Relaxed structures from a DFT study of O on N's site next to a vacancy of N in Si2N2O (Cmc21)

They can include metastable forms and reference structures, such as a clean host or a free molecule. Learned potentials proposed many of the starting structures, and made any amorphous part.

A periodic cell (N62O33Si64), relaxed in HSE06:
159
Lattice="-4.4433 -8.2584 -9.7141 4.4433 8.2584 -9.7141 13.33 2.7528 0" pbc="T T T"
N 1.978 -0.67 -17.771
N 6.342 2.051 -17.755
N 11.365 2.134 -17.759
O 8.855 1.223 -17.225
O 13.345 3.906 -17.225
Si 1.587 0.829 -16.999
Si 7.296 0.84 -16.991
Si 10.427 0.918 -16.99
Si 11.767 3.621 -16.991
N 2.513 -2.084 -15.343
N 1.961 0.668 -15.325
N 6.929 0.687 -15.317
N 10.821 0.727 -15.331
N 2.484 3.41 -15.306
N 6.38 3.425 -15.331
N 11.38 3.458 -15.322
O -0.005 -1.137 -14.811
O 8.902 -1.127 -14.819
O 4.433 1.602 -14.768
O 8.869 4.364 -14.775
Si 1.577 -0.851 -14.593
Si 7.332 -0.813 -14.561
Si 10.479 -0.808 -14.617
Si 6.007 1.927 -14.556
Si 11.754 1.947 -14.567
Si 7.286 4.675 -14.572
Si 10.445 4.688 -14.56
Si 2.86 1.91 -14.531
N 2.516 -3.463 -12.903
N 6.429 -3.43 -12.9
N 1.952 -0.729 -12.923
N 6.935 -0.667 -12.89
N 10.84 -0.664 -12.935
N 6.374 2.091 -12.885
N 11.355 2.078 -12.899
N 6.868 4.833 -12.905
N 10.841 4.827 -12.891
N 2.473 2.017 -12.842
N 15.268 7.523 -12.834
O -0.003 -4.361 -12.375
O 4.452 -1.624 -12.401
O 13.32 3.866 -12.371
O 8.88 6.622 -12.393
O 8.855 1.147 -12.345
O 4.38 3.839 -12.25
Si -1.587 -4.673 -12.181
Si 2.886 -1.96 -12.163
Si 1.547 0.75 -12.152
Si 10.434 0.825 -12.152
Si 7.296 6.343 -12.175
Si 1.57 -4.692 -12.149
Si 6.027 -1.927 -12.146
Si 7.276 0.845 -12.117
Si 5.973 3.584 -12.109
Si 11.742 3.573 -12.133
Si 10.455 6.331 -12.135
Si 2.809 3.494 -12.003
O 1.836 0.47 -10.564
N -2 -4.828 -10.508
N 1.955 -4.849 -10.481
N 6.966 -4.806 -10.476
N 2.504 -2.133 -10.501
N 6.376 -2.06 -10.468
N 6.834 0.702 -10.453
N 10.799 0.674 -10.477
N 11.388 3.424 -10.457
N 6.929 6.19 -10.497
N 10.84 6.187 -10.463
N 11.352 8.935 -10.472
N 15.294 8.961 -10.47
N 6.355 3.439 -10.432
N 2.395 3.364 -10.315
O -0.024 -6.628 -9.98
O 4.467 -3.93 -9.953
O -0.046 -1.239 -9.984
O 8.9 4.355 -10.035
O 8.841 -1.104 -9.941
O 4.451 7.124 -9.929
O 13.318 7.175 -9.939
Si 1.526 -0.948 -9.77
Si -1.597 -6.322 -9.736
Si 1.548 -6.342 -9.719
Si 2.893 -3.629 -9.726
Si 6.033 -3.573 -9.714
Si 7.265 -0.8 -9.703
Si 10.426 -0.83 -9.719
Si 11.73 1.9 -9.716
Si 7.338 4.684 -9.737
Si 10.46 4.676 -9.718
Si 6.028 7.441 -9.729
Si 11.744 7.443 -9.707
Si 14.883 7.483 -9.681
Si 16.209 10.206 -9.707
O 4.339 1.622 -9.619
Si 5.947 1.948 -9.635
Si 2.94 2.266 -9.007
N -1.955 -6.181 -8.055
N 2.51 -3.488 -8.057
N 1.899 -0.789 -8.112
N 7.095 4.844 -8.051
N 6.413 -3.396 -8.044
N 10.82 -0.692 -8.042
N 6.9 -0.638 -8.031
N 6.399 2.136 -7.985
N 11.379 2.058 -8.037
N 10.821 4.823 -8.041
N 11.408 7.582 -8.031
N 15.292 7.696 -8.031
O 13.341 3.906 -7.621
O -0.016 -4.347 -7.509
O 4.428 -1.615 -7.544
Si 1.606 0.802 -7.506
O 8.89 1.148 -7.495
O 8.933 6.735 -7.492
Si -1.587 -4.684 -7.273
Si 1.553 -4.694 -7.288
Si 2.861 -1.97 -7.32
Si 6.003 -1.902 -7.28
Si 10.462 0.814 -7.265
Si 7.311 0.856 -7.26
Si 11.774 3.578 -7.307
Si 3.103 3.84 -7.335
O 4.65 4.335 -7.304
Si 10.489 6.341 -7.276
Si 7.37 6.365 -7.293
Si 6.135 3.676 -7.239
N 2.023 0.701 -5.785
N 2.534 3.488 -5.709
N 2.488 -2.086 -5.649
N 6.378 -2.063 -5.607
N 6.946 0.673 -5.596
N 10.863 0.655 -5.591
N 6.508 3.417 -5.592
N 11.413 3.433 -5.628
N 10.885 6.188 -5.612
O 4.469 1.674 -5.159
O 0.031 -1.097 -5.128
O 8.893 -1.15 -5.071
O 8.941 4.392 -5.089
Si 2.882 1.967 -4.966
Si 1.613 -0.782 -4.946
Si 6.043 1.933 -4.86
Si 11.784 1.924 -4.864
Si 10.513 4.685 -4.86
Si 10.47 -0.851 -4.81
Si 7.317 -0.833 -4.844
Si 7.37 4.682 -4.847
N 1.994 -0.647 -3.262
N 2.481 2.096 -3.277
N 6.934 -0.686 -3.175
N 6.381 2.056 -3.182
N 11.393 2.059 -3.192
O 8.889 1.137 -2.657
O 13.346 3.883 -2.699
Si 1.597 0.84 -2.484
Si 7.312 0.822 -2.424
Si 10.467 0.814 -2.425
Si 11.778 3.572 -2.436
N 1.958 0.681 -0.8

A periodic cell (N62O33Si64, charge -1, net moment 1 μB), relaxed in HSE06:
159
Lattice="-4.4433 -8.2584 -9.7141 4.4433 8.2584 -9.7141 13.33 2.7528 0" pbc="T T T"
N 1.985 -0.672 -17.77
N 6.337 2.048 -17.753
N 11.361 2.142 -17.758
O 8.853 1.239 -17.21
O 13.348 3.906 -17.231
Si 1.591 0.828 -17.005
Si 7.298 0.84 -16.989
Si 10.43 0.913 -16.994
Si 11.77 3.622 -16.992
N 2.518 -2.085 -15.346
N 1.962 0.671 -15.334
N 6.917 0.683 -15.318
N 10.816 0.729 -15.327
N 2.475 3.421 -15.321
N 6.385 3.422 -15.33
N 11.39 3.462 -15.32
O -0.003 -1.135 -14.815
O 8.892 -1.113 -14.808
O 4.429 1.611 -14.787
O 8.878 4.356 -14.782
Si 1.581 -0.85 -14.602
Si 7.323 -0.812 -14.557
Si 10.475 -0.811 -14.616
Si 6.002 1.927 -14.558
Si 11.755 1.945 -14.57
Si 7.296 4.671 -14.568
Si 10.451 4.689 -14.56
Si 2.856 1.921 -14.544
N 2.51 -3.46 -12.905
N 6.424 -3.425 -12.899
N 1.959 -0.723 -12.939
N 6.927 -0.666 -12.886
N 10.836 -0.664 -12.929
N 2.471 2.035 -12.866
N 6.376 2.083 -12.89
N 11.353 2.079 -12.901
N 6.904 4.818 -12.895
N 10.842 4.828 -12.889
N 15.275 7.556 -12.874
O -0.007 -4.357 -12.361
O 4.446 -1.625 -12.396
O 4.403 3.854 -12.358
O 13.323 3.866 -12.383
O 8.884 6.628 -12.376
O 8.851 1.145 -12.326
Si -1.593 -4.679 -12.18
Si 2.876 -1.955 -12.161
Si 1.557 0.761 -12.167
Si 7.302 6.329 -12.156
Si 1.567 -4.69 -12.145
Si 6.02 -1.926 -12.143
Si 7.268 0.844 -12.108
Si 10.434 0.827 -12.15
Si 5.976 3.581 -12.121
Si 11.747 3.573 -12.136
Si 10.458 6.331 -12.129
Si 2.83 3.533 -12.049
O 1.851 0.451 -10.597
N -2.009 -4.826 -10.504
N 1.959 -4.85 -10.477
N 6.969 -4.797 -10.472
N 2.496 -2.132 -10.499
N 6.372 -2.057 -10.466
N 6.805 0.706 -10.45
N 10.806 0.681 -10.476
N 11.39 3.425 -10.462
N 6.933 6.178 -10.48
N 10.844 6.184 -10.458
N 11.35 8.931 -10.469
N 15.274 8.984 -10.472
N 2.46 3.441 -10.398
N 6.335 3.435 -10.439
O -0.026 -6.622 -9.981
O -0.038 -1.228 -9.982
O 8.9 4.348 -10.001
O 4.467 -3.926 -9.945
O 8.833 -1.084 -9.945
O 4.447 7.125 -9.924
O 13.329 7.176 -9.948
Si 1.536 -0.929 -9.752
Si -1.6 -6.321 -9.738
Si 1.548 -6.343 -9.718
Si 2.89 -3.623 -9.721
Si 6.034 -3.569 -9.71
Si 7.253 -0.788 -9.701
Si 10.421 -0.822 -9.722
Si 11.742 1.907 -9.713
Si 7.327 4.664 -9.726
Si 10.469 4.672 -9.707
Si 6.026 7.433 -9.726
Si 11.762 7.438 -9.706
Si 14.91 7.471 -9.695
Si 16.201 10.208 -9.708
O 4.289 1.639 -9.637
Si 5.883 1.946 -9.636
Si 2.836 2.243 -9.002
N -1.955 -6.176 -8.058
N 2.512 -3.492 -8.05
N 1.906 -0.794 -8.098
N 6.419 -3.391 -8.041
N 10.814 -0.681 -8.046
N 6.896 -0.636 -8.028
N 6.375 2.134 -7.991
N 11.391 2.07 -8.038
N 7.064 4.831 -8.044
N 10.863 4.82 -8.037
N 11.412 7.582 -8.03
N 15.289 7.707 -8.034
O 13.402 3.887 -7.56
O -0.016 -4.346 -7.511
O 4.427 -1.633 -7.527
Si 1.722 0.833 -7.464
O 8.878 1.16 -7.516
O 8.937 6.699 -7.507
Si 3.052 3.763 -7.354
Si -1.591 -4.674 -7.282
Si 1.554 -4.695 -7.286
Si 2.853 -1.968 -7.308
Si 6.001 -1.9 -7.275
Si 10.454 0.835 -7.279
Si 7.297 0.867 -7.268
Si 11.839 3.583 -7.297
O 4.602 4.309 -7.308
Si 7.368 6.349 -7.298
Si 10.501 6.332 -7.279
Si 6.084 3.667 -7.238
N 1.965 0.665 -5.685
N 2.503 3.472 -5.695
N 2.482 -2.096 -5.633
N 6.378 -2.06 -5.603
N 6.942 0.681 -5.597
N 10.836 0.674 -5.607
N 6.485 3.418 -5.59
N 11.427 3.434 -5.622
N 10.877 6.187 -5.609
O 0.007 -1.173 -5.09
O 8.884 -1.149 -5.083
O 4.457 1.656 -5.114
O 8.937 4.38 -5.087
Si 2.86 1.943 -4.965
Si 1.583 -0.812 -4.904
Si 6.026 1.932 -4.854
Si 11.772 1.92 -4.86
Si 7.363 4.675 -4.851
Si 10.512 4.679 -4.862
Si 7.312 -0.825 -4.847
Si 10.46 -0.833 -4.833
N 2.482 2.088 -3.257
N 1.969 -0.68 -3.219
N 6.931 -0.684 -3.176
N 6.38 2.06 -3.177
N 11.373 2.075 -3.192
O 8.88 1.14 -2.663
O 13.343 3.882 -2.691
Si 1.594 0.831 -2.477
Si 7.308 0.824 -2.421
Si 10.46 0.822 -2.426
Si 11.774 3.578 -2.434
N 1.956 0.677 -0.791

A periodic cell (N62O33Si64, charge -2), relaxed in HSE06:
159
Lattice="-4.4433 -8.2584 -9.7141 4.4433 8.2584 -9.7141 13.33 2.7528 0" pbc="T T T"
N 1.958 -0.672 -17.754
N 6.39 2.08 -17.776
N 11.412 2.012 -17.688
O 8.887 1.123 -17.244
O 13.333 3.888 -17.229
Si 1.575 0.833 -16.992
Si 7.304 0.831 -17.019
Si 10.454 0.789 -16.968
Si 11.754 3.56 -17.026
N 6.947 0.715 -15.351
N 2.446 -2.065 -15.333
N 1.954 0.704 -15.317
N 10.835 0.674 -15.295
N 6.4 3.447 -15.342
N 11.378 3.433 -15.342
N 2.496 3.479 -15.302
O -0.009 -1.12 -14.817
O 8.904 -1.123 -14.817
O 4.44 1.641 -14.799
O 8.907 4.345 -14.806
Si 1.562 -0.809 -14.568
Si 7.316 -0.812 -14.607
Si 6.023 1.938 -14.583
Si 11.75 1.934 -14.574
Si 2.864 1.962 -14.557
Si 7.335 4.674 -14.578
Si 10.479 4.682 -14.592
Si 10.466 -0.833 -14.546
N 2.456 -3.413 -12.9
N 1.914 -0.67 -12.893
N 10.84 -0.677 -12.873
N 6.955 -0.612 -12.946
N 2.489 2.088 -12.881
N 6.41 2.098 -12.916
N 11.394 2.082 -12.897
N 6.938 4.822 -12.909
N 10.843 4.834 -12.917
N 15.335 7.626 -12.841
O -0.025 -4.468 -12.391
Si 6.001 -1.957 -12.375
O 8.908 1.19 -12.362
O 13.329 3.927 -12.356
O 8.87 6.649 -12.41
O 4.401 -1.502 -12.313
O 4.446 3.886 -12.329
Si 1.574 -4.69 -12.155
Si 7.328 0.848 -12.165
Si 7.297 6.335 -12.157
Si 10.444 6.34 -12.166
Si -1.613 -4.714 -12.126
Si 2.857 -1.907 -12.134
Si 1.572 0.837 -12.129
Si 10.473 0.84 -12.127
Si 2.865 3.591 -12.101
Si 6.024 3.583 -12.142
Si 11.756 3.593 -12.142
N 6.455 -2.154 -10.641
N 6.942 -4.976 -10.48
N -1.96 -4.826 -10.45
N 1.942 -4.838 -10.481
N 2.454 -2.093 -10.47
N 1.961 0.661 -10.461
N 6.932 0.665 -10.502
N 10.85 0.694 -10.457
N 6.41 3.423 -10.475
N 11.365 3.445 -10.479
N 6.933 6.188 -10.479
N 10.798 6.194 -10.496
N 11.367 8.921 -10.476
N 2.475 3.392 -10.431
N 15.204 8.824 -10.272
O -0.027 -6.67 -9.954
O 4.458 -3.885 -9.994
O 8.897 -1.131 -9.972
O 4.456 1.597 -9.951
Si 6.084 -3.661 -9.852
O -0.013 -1.121 -9.924
O 8.88 4.359 -9.949
O 4.43 6.991 -9.898
O 13.281 6.998 -9.884
Si 7.294 -0.889 -9.815
Si -1.609 -6.349 -9.715
Si 1.554 -6.345 -9.728
Si 2.894 -3.596 -9.736
Si 1.568 -0.843 -9.702
Si 10.46 -0.81 -9.697
Si 2.885 1.894 -9.693
Si 6.033 1.908 -9.73
Si 11.743 1.954 -9.685
Si 7.31 4.681 -9.717
Si 10.452 4.693 -9.718
Si 5.982 7.41 -9.703
Si 11.721 7.412 -9.704
Si 16.175 10.112 -9.659
Si 14.848 7.324 -9.607
N 6.419 -3.466 -8.125
N 2.51 -3.445 -8.059
N 6.932 -0.707 -8.119
N 6.408 2.063 -8.059
N 10.855 4.863 -8.073
N 11.328 7.597 -8.05
N -1.961 -6.171 -8.033
N 1.972 -0.696 -8.039
N 10.849 -0.65 -8.028
N 2.526 2.039 -8.017
N 11.356 2.123 -8.027
N 6.919 4.829 -8.049
N 15.235 7.493 -7.941
O 4.472 -1.637 -7.555
O 13.347 3.898 -7.563
O 0.001 -4.364 -7.524
O 8.888 1.118 -7.517
O 4.451 3.871 -7.492
O 8.875 6.636 -7.512
Si 6.05 -1.97 -7.353
Si -1.579 -4.656 -7.269
Si 1.577 -4.673 -7.301
Si 2.903 -1.943 -7.301
Si 1.573 0.808 -7.279
Si 7.315 0.791 -7.328
Si 6.033 3.567 -7.284
Si 7.307 6.333 -7.276
Si 10.476 0.866 -7.245
Si 2.884 3.535 -7.231
Si 11.754 3.644 -7.249
Si 10.456 6.325 -7.247
N 6.442 -2.091 -5.664
N 6.91 0.657 -5.655
N 2.569 -2.076 -5.622
N 1.991 0.675 -5.619
N 10.874 0.758 -5.584
N 2.517 3.418 -5.559
N 6.425 3.424 -5.616
N 11.417 3.566 -5.606
N 10.869 6.204 -5.616
O 0.085 -1.157 -5.364
O 8.923 -1.083 -5.05
O 8.894 4.506 -5.097
O 4.448 1.614 -4.999
Si 1.597 -0.845 -4.905
Si 7.331 -0.829 -4.878
Si 6.039 1.917 -4.859
Si 7.331 4.699 -4.852
Si 10.505 -0.729 -4.807
Si 2.86 1.907 -4.807
Si 11.893 2.058 -4.849
Si 10.463 4.721 -4.554
N 1.92 -0.708 -3.213
N 6.914 -0.677 -3.213
N 2.36 2.05 -3.161
N 6.451 2.073 -3.197
O 10.384 3.641 -3.241
O 8.916 1.06 -2.611
Si 11.639 2.806 -2.614
O 13.161 3.618 -2.649
Si 1.423 0.771 -2.431
Si 7.339 0.813 -2.428
Si 10.501 0.842 -2.233
N 1.882 0.669 -0.754

A periodic cell (N62O33Si64), relaxed in DD-r2SCAN (31.1% exact exchange):
159
Lattice="-4.4162 -8.2106 -9.6588 4.4162 8.2106 -9.6588 13.2486 2.7369 0" pbc="T T T"
N 1.96 -0.674 -17.667
N 6.297 2.032 -17.651
N 11.299 2.113 -17.655
O 8.8 1.211 -17.131
O 13.262 3.88 -17.13
Si 1.576 0.818 -16.901
Si 7.251 0.83 -16.893
Si 10.362 0.907 -16.892
Si 11.695 3.594 -16.893
N 2.501 -2.075 -15.252
N 1.943 0.66 -15.234
N 6.892 0.68 -15.226
N 10.749 0.719 -15.241
N 2.473 3.387 -15.215
N 6.334 3.402 -15.241
N 11.314 3.435 -15.232
O -0.007 -1.138 -14.728
O 8.847 -1.128 -14.737
O 4.406 1.584 -14.687
O 8.813 4.33 -14.691
Si 1.565 -0.853 -14.508
Si 7.288 -0.814 -14.476
Si 10.413 -0.809 -14.532
Si 5.968 1.91 -14.472
Si 11.682 1.93 -14.483
Si 7.241 4.642 -14.487
Si 10.379 4.654 -14.475
Si 2.843 1.892 -14.447
N 10.768 -0.667 -12.858
N 2.505 -3.45 -12.826
N 6.384 -3.417 -12.823
N 1.934 -0.732 -12.846
N 6.898 -0.67 -12.813
N 2.463 1.997 -12.767
N 6.329 2.071 -12.808
N 11.29 2.059 -12.822
N 6.828 4.798 -12.829
N 10.77 4.792 -12.814
N 15.168 7.472 -12.757
O -0.004 -4.339 -12.305
O 4.424 -1.618 -12.333
O 8.8 1.138 -12.277
O 13.239 3.841 -12.302
O 8.825 6.579 -12.325
O 4.351 3.815 -12.181
Si 1.558 -4.669 -12.078
Si -1.578 -4.65 -12.11
Si 2.868 -1.953 -12.092
Si 5.988 -1.921 -12.076
Si 1.537 0.742 -12.08
Si 10.369 0.817 -12.082
Si 11.671 3.548 -12.063
Si 7.251 6.301 -12.104
Si 10.389 6.289 -12.064
Si 7.231 0.836 -12.047
Si 5.933 3.559 -12.039
Si 2.791 3.467 -11.933
O 1.817 0.46 -10.502
N -1.985 -4.803 -10.444
N 1.937 -4.824 -10.417
N 6.928 -4.783 -10.413
N 2.494 -2.123 -10.437
N 6.33 -2.052 -10.405
N 6.796 0.695 -10.39
N 10.726 0.667 -10.414
N 6.308 3.416 -10.369
N 11.323 3.401 -10.394
N 10.766 6.148 -10.4
N 6.891 6.15 -10.434
N 11.285 8.88 -10.409
N 15.195 8.904 -10.407
N 2.38 3.338 -10.254
O 8.844 4.321 -9.982
O -0.026 -6.596 -9.925
O 4.439 -3.916 -9.897
O -0.047 -1.24 -9.93
O 8.785 -1.105 -9.886
O 4.423 7.074 -9.875
O 13.234 7.127 -9.885
Si -1.588 -6.292 -9.679
Si 1.536 -6.311 -9.662
Si 2.875 -3.614 -9.669
Si 5.995 -3.559 -9.657
Si 1.514 -0.948 -9.712
Si 10.359 -0.831 -9.662
Si 11.658 1.883 -9.659
Si 7.293 4.65 -9.68
Si 10.394 4.642 -9.661
Si 5.99 7.391 -9.672
Si 11.671 7.394 -9.65
Si 16.11 10.14 -9.651
Si 7.22 -0.801 -9.646
O 4.309 1.601 -9.57
Si 5.907 1.93 -9.58
Si 14.789 7.432 -9.624
Si 2.924 2.245 -8.953
N 1.88 -0.79 -8.063
N -1.939 -6.152 -8.006
N 2.498 -3.474 -8.008
N 6.367 -3.384 -7.995
N 10.746 -0.695 -7.993
N 6.861 -0.641 -7.982
N 11.313 2.039 -7.989
N 7.059 4.808 -8.002
N 10.748 4.788 -7.991
N 11.342 7.53 -7.982
N 15.193 7.642 -7.982
N 6.35 2.118 -7.936
O 13.256 3.88 -7.578
O -0.017 -4.324 -7.468
O 4.399 -1.608 -7.503
Si 1.593 0.793 -7.462
O 8.833 1.14 -7.455
O 8.877 6.695 -7.449
Si 2.843 -1.963 -7.278
Si 11.7 3.552 -7.263
Si 3.089 3.817 -7.289
O 4.624 4.316 -7.259
Si -1.578 -4.661 -7.23
Si 1.542 -4.671 -7.245
Si 5.963 -1.896 -7.237
Si 7.264 0.847 -7.218
Si 10.395 0.804 -7.222
Si 6.097 3.652 -7.195
Si 7.325 6.323 -7.25
Si 10.423 6.3 -7.232
N 2.006 0.694 -5.75
N 2.525 3.466 -5.672
N 2.477 -2.077 -5.614
N 6.332 -2.054 -5.572
N 10.79 0.648 -5.556
N 6.907 0.665 -5.561
N 6.463 3.394 -5.557
N 11.346 3.409 -5.592
N 10.813 6.149 -5.576
O 0.029 -1.098 -5.101
O 4.442 1.657 -5.13
O 8.885 4.36 -5.061
O 8.837 -1.152 -5.044
Si 1.601 -0.783 -4.916
Si 2.865 1.95 -4.936
Si 10.403 -0.853 -4.781
Si 7.272 -0.834 -4.815
Si 6.005 1.916 -4.83
Si 11.711 1.906 -4.835
Si 7.325 4.649 -4.817
Si 10.447 4.652 -4.831
N 2.469 2.077 -3.255
N 1.976 -0.65 -3.241
N 6.895 -0.689 -3.154
N 6.336 2.038 -3.16
N 11.327 2.039 -3.17
O 13.264 3.857 -2.686
O 8.834 1.127 -2.642
Si 1.585 0.831 -2.468
Si 7.267 0.813 -2.408
Si 10.402 0.804 -2.409
Si 11.706 3.546 -2.42
N 1.94 0.673 -0.792

A periodic cell (N62O33Si64, charge -1, net moment 1 μB), relaxed in DD-r2SCAN (31.1% exact exchange):
159
Lattice="-4.4162 -8.2106 -9.6588 4.4162 8.2106 -9.6588 13.2486 2.7369 0" pbc="T T T"
N 1.97 -0.676 -17.667
N 6.293 2.027 -17.651
N 11.298 2.125 -17.655
O 8.8 1.229 -17.116
O 13.27 3.882 -17.136
Si 1.583 0.818 -16.907
Si 7.256 0.83 -16.893
Si 10.367 0.907 -16.897
Si 11.702 3.599 -16.895
N 2.508 -2.076 -15.257
N 1.948 0.663 -15.244
N 6.883 0.675 -15.229
N 10.747 0.723 -15.238
N 2.467 3.396 -15.23
N 6.342 3.399 -15.242
N 11.328 3.44 -15.231
O -0.001 -1.136 -14.732
O 8.84 -1.115 -14.727
O 4.405 1.593 -14.705
O 8.825 4.323 -14.701
Si 1.572 -0.85 -14.517
Si 7.282 -0.814 -14.475
Si 10.412 -0.812 -14.534
Si 2.842 1.902 -14.459
Si 5.967 1.909 -14.476
Si 11.686 1.929 -14.487
Si 7.253 4.638 -14.487
Si 10.388 4.656 -14.477
N 1.943 -0.725 -12.86
N 10.768 -0.666 -12.856
N 2.501 -3.448 -12.83
N 6.381 -3.414 -12.824
N 6.892 -0.67 -12.811
N 2.465 2.013 -12.788
N 6.334 2.065 -12.816
N 11.291 2.06 -12.826
N 6.866 4.785 -12.822
N 10.773 4.794 -12.815
N 15.178 7.5 -12.794
O -0.005 -4.337 -12.294
O 4.421 -1.62 -12.33
O 8.798 1.135 -12.263
O 4.377 3.829 -12.288
O 13.245 3.841 -12.313
O 8.831 6.586 -12.31
Si -1.581 -4.655 -12.11
Si 1.559 -4.668 -12.076
Si 2.861 -1.949 -12.091
Si 5.984 -1.92 -12.075
Si 1.55 0.753 -12.092
Si 10.371 0.817 -12.082
Si 11.679 3.549 -12.066
Si 5.94 3.556 -12.053
Si 7.259 6.29 -12.09
Si 10.396 6.29 -12.06
Si 7.226 0.835 -12.041
Si 2.817 3.502 -11.972
O 1.831 0.441 -10.531
N -1.99 -4.801 -10.442
N 1.944 -4.827 -10.416
N 6.933 -4.774 -10.411
N 2.488 -2.126 -10.438
N 6.329 -2.049 -10.405
N 6.772 0.699 -10.39
N 10.733 0.672 -10.415
N 6.294 3.413 -10.379
N 11.326 3.401 -10.401
N 6.897 6.14 -10.422
N 10.775 6.144 -10.397
N 11.288 8.875 -10.408
N 15.179 8.925 -10.409
N 2.452 3.41 -10.328
O -0.024 -6.592 -9.93
O 4.442 -3.913 -9.893
O -0.04 -1.234 -9.934
O 8.779 -1.087 -9.891
O 8.847 4.317 -9.95
O 4.422 7.076 -9.87
O 13.25 7.127 -9.894
Si -1.588 -6.291 -9.683
Si 1.539 -6.314 -9.663
Si 2.876 -3.611 -9.666
Si 5.998 -3.556 -9.655
Si 1.523 -0.936 -9.698
Si 10.356 -0.824 -9.666
Si 11.669 1.887 -9.659
Si 7.285 4.632 -9.673
Si 10.405 4.638 -9.652
Si 5.99 7.384 -9.671
Si 11.693 7.388 -9.65
Si 16.105 10.141 -9.652
Si 7.21 -0.79 -9.646
O 4.263 1.619 -9.599
Si 5.846 1.929 -9.585
Si 14.821 7.417 -9.636
Si 2.834 2.217 -8.926
N 1.881 -0.805 -8.053
N -1.935 -6.148 -8.011
N 2.504 -3.482 -8.004
N 6.378 -3.377 -7.994
N 10.743 -0.686 -7.998
N 6.858 -0.638 -7.982
N 11.323 2.048 -7.991
N 7.029 4.797 -7.998
N 10.792 4.784 -7.99
N 11.35 7.53 -7.982
N 15.196 7.661 -7.986
N 6.328 2.117 -7.946
O -0.015 -4.323 -7.472
O 4.399 -1.627 -7.492
O 8.823 1.149 -7.475
O 13.317 3.85 -7.516
O 8.885 6.658 -7.466
Si 1.707 0.817 -7.434
Si 2.837 -1.963 -7.27
Si 11.764 3.553 -7.254
Si 3.04 3.748 -7.309
O 4.578 4.295 -7.265
Si 7.326 6.308 -7.256
Si -1.579 -4.653 -7.239
Si 1.545 -4.673 -7.245
Si 5.963 -1.893 -7.235
Si 10.388 0.822 -7.236
Si 7.251 0.86 -7.228
Si 6.048 3.645 -7.198
Si 10.439 6.29 -7.237
N 1.958 0.664 -5.665
N 2.497 3.45 -5.662
N 2.475 -2.086 -5.602
N 6.334 -2.051 -5.571
N 6.905 0.674 -5.565
N 10.768 0.664 -5.572
N 6.443 3.395 -5.558
N 11.359 3.409 -5.588
N 10.809 6.147 -5.575
O 0.011 -1.164 -5.068
O 8.832 -1.15 -5.056
O 4.434 1.642 -5.082
O 8.883 4.349 -5.061
Si 1.578 -0.807 -4.885
Si 2.848 1.928 -4.935
Si 7.27 -0.826 -4.82
Si 10.398 -0.837 -4.801
Si 5.992 1.916 -4.826
Si 11.704 1.902 -4.832
Si 7.32 4.643 -4.823
Si 10.448 4.645 -4.833
N 1.958 -0.678 -3.207
N 6.896 -0.687 -3.156
N 6.341 2.041 -3.157
N 2.471 2.071 -3.238
N 11.313 2.052 -3.171
O 8.83 1.129 -2.65
O 13.263 3.855 -2.68
Si 1.585 0.823 -2.464
Si 7.267 0.814 -2.407
Si 10.399 0.81 -2.41
Si 11.704 3.55 -2.42
N 1.94 0.669 -0.786
